Relaxed surfaces of Zr5Si3 (P63/mcm)

Miller indices refer to the conventional cell with roughly a = 7.9 Å, c = 5.6 Å. A slab's termination, or an adsorbate's site, needn't be the most stable one. Unless it was free, the lattice is the bulk crystal's, which may come from another functional.

A (21-31) slab (30 Si and 50 Zr atoms), relaxed in r2SCAN:
80
Lattice="9.7473 0 0 3.0891 13.3643 0 0 0 26.19" pbc="T T F"
Zr 6.389 2.902 7.699
Si 7.974 12.124 7.667
Zr 9.781 2.441 7.935
Zr 4.874 7.867 7.932
Si 10.77 4.946 8.329
Si 7.644 8.018 8.323
Zr 7.295 0.037 8.404
Zr 2.538 0.076 8.384
Si 5.15 5.258 8.492
Zr 9.647 10.109 8.484
Si 2.265 8.441 8.591
Zr 3.121 3.288 8.661
Zr 7.951 5.133 8.67
Zr 6.297 10.273 9.01
Zr 3.171 11.069 8.995
Si 4.913 1.281 9.253
Zr 9.674 7.039 9.841
Si 8 2.524 9.894
Zr 3.07 6.223 10.035
Zr 7.972 12.103 10.415
Si 4.172 8.909 10.493
Si 10.806 11.791 10.539
Zr 9.757 0.606 10.724
Zr 6.301 7.203 10.689
Si 5.165 12.202 10.745
Zr 5.635 3.858 10.755
Zr 10.401 3.937 10.816
Si 8.336 9.331 10.833
Zr 11.169 9.043 11.157
Zr 3.233 1.497 11.391
Zr 6.482 0.774 11.513
Si 8.084 5.325 11.545
Si 11.162 6.411 12.219
Zr 3.124 10.956 12.273
Zr 6.328 10.172 12.467
Zr 8.044 2.722 12.736
Si 1.11 2.308 12.92
Si 7.505 12.904 13.038
Zr 3.145 4.478 13.075
Zr 3.941 7.84 13.084
Zr 8.799 7.8 13.106
Zr 9.596 11.161 13.115
Si 5.235 2.736 13.152
Si 11.631 13.332 13.27
Zr 4.696 12.918 13.454
Zr 6.412 5.468 13.723
Zr 9.617 4.684 13.917
Si 11.326 9.229 13.971
Si 4.656 10.315 14.645
Zr 3.17 1.501 14.677
Zr 6.418 0.778 14.799
Zr 1.572 6.597 15.033
Si 7.575 3.437 15.445
Si 4.405 6.308 15.357
Zr 12.086 11.702 15.374
Zr 7.105 11.782 15.435
Zr 9.642 1.669 15.466
Zr 6.44 8.437 15.501
Si 1.934 3.849 15.651
Si 8.569 6.73 15.697
Zr 4.768 3.537 15.775
Zr 9.671 9.417 16.155
Zr 3.066 8.6 16.349
Si 4.74 13.116 16.296
Si 4.738 0.994 16.937
Zr 9.569 4.57 17.195
Zr 6.443 5.367 17.18
Zr 4.79 10.507 17.52
Zr 9.619 12.351 17.529
Si 10.475 7.198 17.599
Zr 3.094 5.531 17.706
Si 7.59 10.382 17.698
Zr 2.356 2.239 17.786
Zr 7.113 2.2 17.806
Si 5.096 7.621 17.867
Si 11.718 10.693 17.861
Zr 7.866 7.772 18.258
Zr 12.707 13.199 18.255
Si 4.766 3.515 18.523
Zr 6.351 12.738 18.491

A (10-10) slab (12 Si and 20 Zr atoms), relaxed in r2SCAN:
32
Lattice="5.5719 0 0 0 7.9977 0 0 0 27.3096" pbc="T T F"
Si 1.393 2.418 7.539
Si 4.179 5.579 7.539
Zr 0 0 7.903
Zr 2.786 0 7.903
Zr 4.179 2.985 8.362
Zr 1.393 5.013 8.362
Si 4.179 0.928 10.169
Zr 1.393 1.957 10.221
Zr 4.179 6.041 10.221
Si 1.393 7.07 10.169
Zr 4.179 2.99 11.954
Zr 1.393 5.008 11.954
Zr 0 0 12.486
Zr 2.786 0 12.486
Si 1.393 2.449 12.891
Si 4.179 5.548 12.891
Si 4.179 1.549 14.419
Si 1.393 6.448 14.419
Zr 0 3.999 14.824
Zr 2.786 3.999 14.824
Zr 1.393 1.009 15.355
Zr 4.179 6.989 15.355
Zr 4.179 2.042 17.089
Si 1.393 3.071 17.14
Si 4.179 4.927 17.14
Zr 1.393 5.956 17.089
Zr 1.393 1.014 18.948
Zr 4.179 6.984 18.948
Zr 0 3.999 19.406
Zr 2.786 3.999 19.406
Si 4.179 1.581 19.77
Si 1.393 6.417 19.77

A (31-40) slab (36 Si and 60 Zr atoms), relaxed in r2SCAN with the first 42 atoms held:
96
Lattice="5.5719 0 0 0 28.8362 0 0 0 28.4132" pbc="T T F"
Zr 4.179 1.654 11.763
Zr 1.393 16.091 11.831
Si 1.393 13.372 12.116
Zr 1.393 3.629 12.252
Zr 4.179 25.266 12.286
Zr 0 6.655 12.437
Zr 2.786 6.655 12.437
Si 1.393 26.308 12.544
Si 1.393 9.12 12.653
Si 4.179 16.389 12.862
Si 4.179 28.037 12.971
Zr 0 18.854 13.078
Zr 2.786 18.854 13.078
Zr 1.393 0.243 13.229
Zr 4.179 21.88 13.263
Si 4.179 12.137 13.399
Zr 4.179 9.417 13.684
Zr 1.393 23.855 13.752
Si 1.393 21.136 14.037
Zr 4.179 4.193 14.207
Zr 1.393 11.392 14.173
Zr 0 14.418 14.358
Zr 2.786 14.418 14.358
Si 1.393 5.235 14.464
Si 1.393 16.883 14.574
Si 4.179 24.153 14.783
Si 4.179 6.965 14.892
Zr 0 26.618 14.999
Zr 2.786 26.618 14.999
Zr 4.179 0.808 15.184
Zr 1.393 8.007 15.15
Si 4.179 19.9 15.32
Zr 4.179 17.181 15.605
Zr 1.393 2.782 15.673
Si 1.393 0.063 15.958
Zr 4.179 11.957 16.128
Zr 1.393 19.156 16.094
Zr 0 22.182 16.279
Zr 2.786 22.182 16.279
Si 1.393 12.999 16.385
Si 1.393 24.647 16.495
Si 4.179 3.08 16.704
Zr 4.179 27.139 7.763
Zr 1.393 0.578 8.169
Si 1.393 26.785 8.195
Si 4.179 0.901 8.534
Zr 2.792 3.281 9.327
Zr 5.566 3.281 9.327
Zr 4.179 6.191 9.602
Si 4.179 25.39 9.662
Si 1.393 5.686 9.873
Zr 1.393 8.389 10.079
Zr 4.179 22.802 10.197
Zr 1.393 24.818 10.21
Zr 4.179 17.669 10.471
Zr 2.79 27.758 10.492
Zr 5.568 27.758 10.492
Si 1.393 18.485 10.639
Si 1.393 1.367 10.801
Si 4.179 8.642 10.758
Si 4.179 20.294 11.091
Zr 2.791 11.068 11.171
Zr 5.567 11.068 11.171
Zr 1.393 21.202 11.263
Zr 4.179 14.102 11.44
Si 4.179 4.328 11.543
Zr 0.001 5.534 16.949
Zr 2.785 5.534 16.949
Si 4.179 14.758 16.895
Zr 1.393 15.807 17.033
Zr 4.179 8.569 17.12
Si 4.179 27.633 17.254
Zr 1.393 10.51 17.482
Zr 4.179 24.915 17.562
Si 1.393 7.816 17.862
Zr 4.179 19.793 17.99
Zr 1.393 26.886 18.018
Zr 2.788 1.101 18.182
Zr 5.57 1.101 18.182
Si 1.393 20.79 18.259
Si 1.393 3.561 18.49
Si 4.179 10.835 18.583
Si 4.179 22.456 18.691
Zr 0.056 13.228 18.802
Zr 2.73 13.228 18.802
Zr 1.393 23.47 18.901
Si 4.179 6.582 19.29
Zr 4.179 3.82 19.383
Zr 1.393 5.861 19.874
Zr 4.179 27.607 19.92
Zr 0.058 8.919 20.043
Zr 2.728 8.919 20.043
Si 1.393 11.3 20.191
Si 1.393 28.449 20.158
Si 4.179 1.433 20.623
Zr 1.393 2.185 20.815

A (22-41) slab (36 Si and 60 Zr atoms), relaxed in r2SCAN:
96
Lattice="13.7167 0 0 6.7219 11.9567 0 0 0 26.2916" pbc="T T F"
Si 8.62 0.154 7.735
Si 4.294 7.432 7.659
Zr 8.792 7.705 7.672
Zr 6.103 9.408 8.095
Zr 16.439 9.637 8.077
Zr 11.25 0.858 8.157
Si 13.987 8.139 8.192
Zr 13.273 5.449 8.441
Zr 11.323 9.01 8.405
Si 10.798 6.369 8.806
Zr 5.18 5.104 8.942
Zr 6.939 1.999 8.961
Si 8.781 10.066 9.218
Zr 8.451 4.937 9.304
Zr 15.927 6.539 9.271
Zr 13.536 10.627 9.292
Si 13.156 2.766 9.368
Si 9.636 2.491 9.461
Si 6.943 7.206 9.474
Zr 0.554 0.328 9.935
Zr 4.024 0.269 9.86
Zr 2.254 3.382 9.867
Si 18.406 10.79 9.891
Zr 18.106 7.984 10.399
Zr 15.826 11.85 10.448
Zr 11.35 4.524 10.723
Si 15.501 9.051 10.664
Zr 12.95 7.562 10.815
Zr 9.541 7.674 10.805
Si 14.23 5.193 11.132
Zr 6.717 9.323 11.242
Si 11.53 9.861 11.159
Si 6.521 0.699 11.286
Zr 11.413 1.285 11.255
Si 3.844 5.348 11.281
Zr 5.083 2.969 11.713
Si 2.505 1.46 11.77
Zr 8.505 2.892 11.825
Zr 6.687 6.001 11.833
Zr 13.667 2.636 12.194
Zr 9.001 10.616 12.171
Si 20.172 11.796 12.564
Zr 15.886 7.232 12.665
Zr 14.093 10.274 12.69
Zr 17.559 10.268 12.722
Si 9.359 0.556 13.14
Zr 15.93 3.942 13.133
Si 5.072 7.875 13.106
Si 11.08 3.377 13.151
Si 8.372 8.014 13.185
Zr 11.231 11.947 13.159
Zr 9.602 5.621 13.57
Zr 13.068 5.615 13.601
Zr 11.275 8.657 13.627
Si 6.989 4.093 13.727
Zr 6.771 1.296 14.098
Zr 4.443 5.273 14.12
Zr 11.934 1.04 14.466
Si 4.217 2.472 14.522
Zr 6.756 9.888 14.458
Zr 1.639 0.963 14.579
Zr 9.025 2.648 15.037
Si 13.917 3.234 15.006
Zr 6.726 6.566 15.05
Si 9.6 10.541 15.011
Si 15.63 6.028 15.133
Si 12.93 10.696 15.159
Zr 17.62 8.215 15.487
Zr 14.21 8.327 15.477
Si 11.66 6.839 15.628
Zr 15.81 11.365 15.569
Zr 11.335 4.039 15.844
Zr 9.055 7.905 15.893
Zr 4.468 0.55 16.425
Zr 6.168 3.604 16.356
Zr 2.698 3.664 16.432
Si 8.754 5.099 16.401
Si 10.802 1.441 16.83
Si 6.501 8.683 16.818
Si 7.282 1.166 16.924
Zr 13.625 5.262 16.999
Zr 11.233 9.35 17.02
Zr 18.71 10.952 16.988
Si 4.663 5.823 17.074
Zr 13.5 1.933 17.331
Zr 8.264 10.785 17.349
Si 16.363 9.521 17.486
Zr 15.838 6.879 17.887
Zr 13.887 10.44 17.85
Zr 9.188 3.075 18.134
Si 13.173 7.75 18.1
Zr 10.721 6.252 18.215
Zr 7.341 6.481 18.197
Si 11.819 3.779 18.556
Zr 4.651 8.184 18.62
Si 9.15 8.457 18.633

A (21-32) slab (36 Si and 60 Zr atoms), relaxed in r2SCAN:
96
Lattice="9.7473 0 0 3.3771 16.598 0 0 0 26.8716" pbc="T T F"
Si 1.369 4.941 7.584
Zr 2.317 0.14 7.964
Zr 5.273 11.447 8.241
Zr 3.373 3.173 8.298
Zr 9.86 2.664 8.362
Zr 3.287 6.597 8.445
Si 5.082 8.702 8.384
Si 7.826 11.883 8.47
Zr 8.243 14.538 8.821
Zr 6.614 6.306 8.911
Si 5.411 14.217 8.92
Si 4.718 0.883 9.045
Zr 9.87 7.033 9.164
Zr 6.527 2.956 9.508
Si 10.917 14.437 9.546
Zr 7.418 9.538 9.685
Zr 2.581 9.58 9.668
Si 8.641 4.671 9.918
Zr 9.865 11.945 10.137
Zr 3.363 12.734 10.14
Zr 3.364 16.136 10.094
Si 1.778 1.645 10.175
Si 4.575 4.87 10.192
Zr 1.747 4.468 10.325
Si 2.16 7.217 10.947
Zr 5.006 7.578 10.947
Si 4.933 10.439 10.915
Zr 6.64 15.882 10.856
Zr 6.49 0.064 11.002
Zr 6.639 12.565 11.022
Si 7.822 7.386 11.252
Zr 4.103 2.507 11.519
Zr 9.047 2.531 11.54
Si 8.774 14.153 11.643
Zr 6.596 4.94 12.036
Zr 9.882 9.045 12.013
Si 11.626 11.152 12.018
Si 4.588 14.435 12.105
Zr 9.876 5.719 12.222
Zr 11.567 13.953 12.204
Si 8.605 0.12 12.759
Zr 1.689 0.573 12.798
Zr 3.402 8.912 12.825
Si 1.634 3.422 12.909
Zr 3.368 5.54 12.975
Zr 6.62 9.684 12.988
Si 4.489 0.388 13.181
Zr 4.231 12.052 13.415
Zr 9.086 12.101 13.457
Si 5.45 7.168 13.69
Zr 6.571 2.015 13.897
Zr 6.697 14.47 13.884
Si 8.305 4.133 13.963
Zr 9.915 15.242 14.047
Zr 8.25 6.983 14.074
Si 11.081 7.436 14.112
Zr 9.81 1.837 14.65
Zr 11.497 10.201 14.667
Zr 3.343 2.615 14.836
Si 8.729 9.719 14.766
Si 11.438 13.001 14.854
Zr 3.435 15.109 14.859
Si 4.542 10 15.229
Zr 10.64 5.025 15.331
Zr 5.836 5.049 15.353
Si 2.118 0.17 15.619
Si 7.779 0.339 15.925
Zr 3.45 7.492 15.87
Zr 6.677 11.588 15.85
Zr 8.31 16.575 15.925
Zr 6.676 8.271 16.015
Si 8.383 13.714 15.956
Zr 8.193 3.087 16.547
Si 5.364 2.686 16.68
Si 8.162 5.91 16.696
Zr 9.954 11.42 16.732
Zr 3.451 12.208 16.734
Zr 9.953 8.017 16.778
Si 1.299 2.884 16.954
Zr 5.898 14.616 17.187
Zr 10.736 14.573 17.203
Si 2.4 9.717 17.326
Zr 3.412 4.6 17.364
Zr 9.817 0.523 17.708
Si 5.221 6.672 17.826
Zr 3.325 1.25 17.961
Si 7.906 9.937 17.952
Zr 5.074 9.615 18.05
Zr 6.653 0.959 18.426
Si 5.49 12.271 18.402
Zr 9.826 4.892 18.51
Si 8.234 15.451 18.488
Zr 6.566 4.383 18.573
Zr 8.043 12.707 18.631
Zr 7.622 7.415 18.907
Si 8.57 2.615 19.288

A (11-21) slab (24 Si and 40 Zr atoms), relaxed in r2SCAN with the first 23 atoms held:
64
Lattice="9.7473 0 0 -0.096 9.7468 0 0 0 27.6333" pbc="T T F"
Zr 6.332 6.394 11.678
Zr 9.613 2.368 12.447
Zr 2.274 9.636 12.447
Zr 6.37 3.152 12.462
Zr 3.089 6.401 12.462
Zr 9.594 7.185 12.476
Zr 7.09 9.664 12.476
Zr 3.127 3.158 13.245
Si 4.843 1.065 13.636
Si 1.018 4.853 13.636
Si 5.16 5.212 13.998
Zr 7.963 4.76 14.086
Zr 4.682 8.009 14.086
Si 7.484 7.558 14.175
Si 7.897 1.957 14.536
Si 1.879 7.916 14.536
Zr 9.517 9.611 14.927
Zr 3.127 0.654 15.725
Zr 0.624 3.134 15.725
Zr 5.555 3.106 15.696
Zr 3.051 5.585 15.696
Zr 9.555 6.369 15.71
Zr 6.274 9.618 15.71
Zr 8.111 1.299 7.507
Zr 1.219 8.124 7.507
Si 8.384 8.467 7.611
Si 1.182 1.194 7.917
Si 5.483 1.529 8.205
Si 1.475 5.498 8.205
Zr 3.198 3.23 8.533
Zr 9.608 3.239 9.142
Zr 3.144 9.639 9.142
Zr 6.444 3.997 9.252
Zr 8.808 6.448 9.278
Zr 3.933 6.483 9.252
Zr 6.361 8.871 9.278
Zr 9.532 9.626 10.089
Si 7.513 1.626 10.295
Si 1.552 7.529 10.295
Si 1.905 1.924 10.648
Zr 4.716 1.538 10.874
Si 4.325 4.368 10.907
Zr 1.492 4.731 10.874
Si 8.431 4.691 11.285
Si 4.608 8.476 11.285
Zr 6.289 6.351 16.585
Si 8.066 4.305 16.983
Si 4.226 8.108 16.983
Si 8.317 8.399 17.24
Zr 8.007 1.495 17.295
Zr 1.416 8.021 17.295
Si 1.099 1.11 17.504
Si 5.187 1.368 17.752
Si 1.317 5.2 17.752
Zr 3.091 3.122 17.891
Zr 6.284 3.702 18.923
Zr 3.64 6.32 18.923
Zr 8.846 6.358 18.942
Zr 6.271 8.908 18.942
Zr 9.666 3.14 19.04
Zr 3.045 9.697 19.04
Zr 9.453 9.547 19.556
Si 7.593 1.577 20.049
Si 1.503 7.608 20.049

A (20-21) slab (24 Si and 40 Zr atoms), relaxed in r2SCAN:
64
Lattice="7.9977 0 0 3.9989 13.1208 0 0 0 26.6049" pbc="T T F"
Si 6.244 2.371 7.874
Zr 3.699 3.175 7.985
Si 3.157 8.343 8.25
Zr 6.931 5.023 8.283
Zr 5.837 8.444 8.294
Zr 3.945 12.865 8.399
Zr 7.213 11.538 8.561
Si 2.396 0.986 8.752
Si 1.552 4.633 9.003
Zr 4.042 5.87 9.26
Zr 9.023 7.44 9.643
Zr 10.15 10.608 9.642
Zr 4.998 0.736 9.695
Si 4.92 10.663 9.686
Zr 8.154 2.285 9.774
Si 5.549 3.515 10.122
Si 6.448 6.892 10.386
Zr 4.014 8.211 10.89
Zr 3.006 3.15 11.068
Si 11.14 13.006 11.086
Zr 6.988 9.735 11.154
Zr 5.956 12.98 11.17
Zr 7.954 4.65 11.316
Si 2.44 5.985 11.681
Si 9.563 9.239 11.908
Zr 3.992 10.608 12.363
Zr 5.013 5.524 12.51
Si 0.885 2.246 12.553
Zr 6.028 2.262 12.563
Zr 9.003 12.108 12.575
Zr 7.993 7.023 12.775
Si 5.547 8.402 13.199
Si 6.45 11.604 13.406
Zr 4.004 12.983 13.83
Zr 1.97 4.622 14.042
Zr 2.993 7.897 14.03
Zr 2.985 1.36 14.095
Si 7.112 4.639 14.051
Zr 8.004 9.397 14.242
Si 10.432 10.767 14.697
Si 5.558 0.9 14.924
Zr 8.042 2.235 15.289
Zr 6.041 7.025 15.435
Zr 4.992 3.734 15.537
Si 8.854 6.999 15.519
Zr 5.008 10.27 15.451
Zr 7.982 11.794 15.715
Si 5.549 13.114 16.219
Si 2.449 3.37 16.483
Zr 7.842 4.6 16.831
Zr 2.999 6.149 16.91
Si 7.076 9.342 16.918
Zr 9.844 9.397 16.963
Zr 10.971 12.566 16.962
Zr 3.956 1.015 17.345
Si 6.446 2.252 17.602
Si 5.602 5.899 17.853
Zr 4.783 8.467 18.044
Zr 8.052 7.14 18.206
Zr 1.067 1.862 18.322
Zr 6.16 11.561 18.31
Si 8.84 11.662 18.355
Zr 4.299 3.709 18.619
Si 1.754 4.514 18.731

A (11-20) slab (18 Si and 30 Zr atoms), relaxed in r2SCAN:
48
Lattice="5.5719 0 0 0 13.8524 0 0 0 26.9966" pbc="T T F"
Zr 2.802 9.164 7.659
Zr 5.556 9.164 7.659
Si 1.393 6.934 8.421
Zr 4.179 11.973 8.628
Zr 4.179 1.954 8.679
Si 1.393 11.23 8.858
Si 1.393 2.546 9.036
Zr 4.179 6.879 9.472
Zr 1.393 13.832 9.646
Si 4.179 4.235 10.035
Si 4.179 9.532 10.006
Zr 1.393 4.986 10.298
Si 4.179 0.009 10.539
Zr 1.393 8.695 10.511
Zr 2.791 2.271 11.521
Zr 5.567 2.271 11.521
Zr 2.788 11.541 11.462
Zr 5.57 11.541 11.462
Si 1.393 13.831 12.426
Zr 4.179 5.178 12.514
Zr 4.179 8.707 12.556
Si 1.393 4.257 12.998
Si 1.393 9.616 13.059
Zr 1.393 6.932 13.504
Zr 4.179 13.847 13.493
Si 4.179 11.162 13.938
Si 4.179 2.669 13.999
Zr 1.393 12.071 14.44
Zr 1.393 1.749 14.483
Si 4.179 6.948 14.571
Zr 0.005 4.655 15.476
Zr 2.781 4.655 15.476
Zr 0.002 9.238 15.535
Zr 2.784 9.238 15.535
Si 1.393 6.917 16.457
Zr 4.179 12.084 16.486
Zr 4.179 1.94 16.699
Si 1.393 2.691 16.961
Si 1.393 11.246 16.991
Zr 4.179 6.946 17.35
Zr 1.393 0.047 17.525
Si 4.179 4.38 17.96
Si 4.179 9.549 18.138
Zr 1.393 4.972 18.317
Zr 1.393 8.806 18.368
Si 4.179 13.845 18.576
Zr 0.016 11.614 19.337
Zr 2.77 11.614 19.337

A (21-30) slab (24 Si and 40 Zr atoms), relaxed in r2SCAN with the first 27 atoms held:
64
Lattice="5.5719 0 0 0 21.16 0 0 0 26.9892" pbc="T T F"
Zr 1.393 0.384 11.45
Zr 1.393 5.635 11.404
Si 1.393 18.81 11.487
Si 1.393 14.527 11.636
Si 4.179 0.587 12.504
Zr 4.179 9.48 12.736
Zr 4.179 14.73 12.69
Si 4.179 17.464 12.653
Zr 0 3.023 12.942
Zr 2.786 3.023 12.942
Si 1.393 10.494 13.087
Zr 4.179 6.019 13.402
Zr 1.393 16.652 13.356
Si 4.179 12.177 13.67
Zr 0 19.649 13.815
Zr 2.786 19.649 13.815
Zr 1.393 13.192 14.022
Si 1.393 5.208 14.105
Zr 1.393 7.942 14.068
Si 1.393 0.924 14.253
Si 4.179 8.145 15.122
Zr 4.179 1.127 15.308
Si 4.179 3.861 15.271
Zr 4.179 17.037 15.354
Zr 0 10.58 15.56
Zr 2.786 10.58 15.56
Si 1.393 18.051 15.705
Zr 4.179 15.835 7.639
Si 1.393 16.496 7.863
Zr 4.179 11.899 8.361
Si 4.179 18.326 8.526
Si 1.393 11.357 8.822
Zr 1.393 19.065 8.818
Zr 1.393 14.026 8.89
Si 4.179 14.186 9.796
Si 4.179 9.878 10.105
Zr 4.179 1.952 10.215
Zr 0.002 16.617 10.338
Zr 2.784 16.617 10.338
Zr 4.179 7.224 10.437
Si 1.393 2.93 10.512
Zr 1.393 9.212 10.61
Zr 4.179 19.653 10.808
Si 4.179 4.611 11.069
Zr 2.792 12.104 11.19
Zr 5.566 12.104 11.19
Zr 1.393 3.062 15.9
Zr 4.179 13.573 16.022
Zr 2.789 6.092 16.406
Zr 5.569 6.092 16.406
Si 4.179 19.76 16.37
Zr 1.393 15.489 16.573
Zr 1.393 20.722 16.587
Si 1.393 12.788 16.672
Si 1.393 8.445 17.099
Si 4.179 15.701 17.697
Zr 4.179 8.69 17.764
Si 4.179 11.393 18.023
Zr 0.055 18.062 18.14
Zr 2.731 18.062 18.14
Zr 1.393 10.778 18.485
Zr 0.056 13.65 18.961
Zr 2.73 13.65 18.961
Si 1.393 16.011 19.347
